Relaxed structures: I4/mcm Ba3TiS5(001) on Fd-3m Si(100)

1 cell of Ba3TiS5(001) on 5 of Si(100), with [100] along [01-3]; the film is strained by +1.9% and +1.9% in the plane and −1.7% along its normal. The learned potential PET-MAD placed the film on the substrate, for up to three pairs of terminations. DFT then relaxed up to 6 Å on each side of the interface, with the rest of the substrate held and the rest of the film rigid, and the same atoms of each slab alone.

The strained slab of I4/mcm Ba3TiS5(001) alone (18 Ba, 30 S and 6 Ti atoms), relaxed in r2SCAN+rVV10:
54
Lattice="3.8403 7.6806 0 -7.6806 3.8403 0 0 0 33.6" pbc="T T F"
S -5.826 5.574 6.6
Ba -3.613 3.803 6.731
Ba 3.555 7.533 6.881
S -1.746 1.955 8.488
S -1.869 10.011 8.524
S 2.224 5.368 8.719
S -2.327 5.578 8.781
Ti -1.794 3.733 9.925
Ti -3.619 9.564 9.918
Ba -5.493 5.852 9.991
Ba 0.133 7.587 10.209
S 3.603 7.481 11.249
S -0.041 4.198 11.268
S -3.439 3.259 11.367
S -3.139 7.891 11.358
Ba -1.119 1.906 13.372
Ba 2.145 5.077 13.372
S -5.58 5.698 13.368
Ba -2.362 5.652 13.373
S 0.178 7.62 13.37
Ba -1.787 10.16 13.372
S -3.44 3.216 15.437
S -0.044 4.343 15.437
S 3.453 7.397 15.436
S -3.096 7.842 15.438
Ti -1.742 3.779 16.782
Ba -5.582 5.699 16.78
Ba 0.177 7.618 16.782
Ti -3.661 9.54 16.782
S -1.179 2.08 18.126
S 2.324 5.13 18.128
S -2.306 5.475 18.129
S -1.965 10.109 18.127
Ba -3.616 3.157 20.192
Ba 0.133 4.399 20.192
S -5.582 5.7 20.19
S 0.18 7.618 20.188
Ba 3.398 7.573 20.192
Ba -3.039 7.667 20.191
S -1.141 2.111 22.182
S 2.389 5.133 22.206
S -2.431 5.391 22.304
S -1.972 10.256 22.294
Ba 0.164 7.566 23.341
Ti -1.746 3.7 23.636
Ba -5.503 5.841 23.58
Ti -3.659 9.593 23.637
S 0.045 4.391 24.781
S -2.858 7.91 24.855
S 3.354 7.43 25.025
S -3.199 2.689 25.083
Ba -1.923 10.28 26.718
Ba -0.585 2.333 26.863
S -5.518 5.448 26.997
